Relaxed crystal structures

TaNbNi4Ir2 (Amm2), relaxed in r2SCAN:
{"group": "Amm2", "cell": {"a": 4.264, "b": 5.408, "c": 9.107}, "sites": [["Ta", "2a", 0, 0, 0], ["Nb", "2b", 0.5, 0, 0.3288], ["Ni", "2a", 0, 0, 0.4992], ["Ni", "2b", 0.5, 0, 0.8259], ["Ni", "4e", 0.5, 0.2391, 0.5758], ["Ir", "4d", 0, 0.2403, 0.743]]}

TaIr7 (P4/mmm), relaxed in r2SCAN:
{"group": "P4/mmm", "cell": {"a": 3.871, "c": 7.765}, "sites": [["Ta", "1a", 0, 0, 0], ["Ir", "1c", 0.5, 0.5, 0], ["Ir", "4i", 0, 0.5, 0.2511], ["Ir", "1b", 0, 0, 0.5], ["Ir", "1d", 0.5, 0.5, 0.5]]}

TaIr7 (Fmmm), relaxed in r2SCAN:
{"group": "Fmmm", "cell": {"a": 7.723, "b": 5.479, "c": 11.023}, "sites": [["Ta", "4a", 0, 0, 0], ["Ir", "4b", 0, 0, 0.5], ["Ir", "8i", 0, 0, 0.2544], ["Ir", "16j", 0.25, 0.25, 0.1263]]}

TaIr7 (P4/mmm), relaxed in r2SCAN:
{"group": "P4/mmm", "cell": {"a": 5.482, "c": 3.873}, "sites": [["Ta", "1a", 0, 0, 0], ["Ir", "1c", 0.5, 0.5, 0], ["Ir", "2f", 0, 0.5, 0], ["Ir", "4k", 0.2524, 0.2524, 0.5]]}

TaIr7 (P4/mmm), relaxed in r2SCAN:
{"group": "P4/mmm", "cell": {"a": 3.873, "c": 15.496}, "sites": [["Ta", "2g", 0, 0, 0.1271], ["Ir", "2h", 0.5, 0.5, 0.1259], ["Ir", "2f", 0, 0.5, 0], ["Ir", "4i", 0, 0.5, 0.2515], ["Ir", "2g", 0, 0, 0.3802], ["Ir", "2h", 0.5, 0.5, 0.3752], ["Ir", "2e", 0, 0.5, 0.5]]}

TaCoIr6 (Fm-3m), relaxed in r2SCAN:
{"group": "Fm-3m", "cell": {"a": 7.702}, "sites": [["Ta", "4a", 0, 0, 0], ["Co", "4b", 0.5, 0.5, 0.5], ["Ir", "24d", 0, 0.25, 0.25]]}
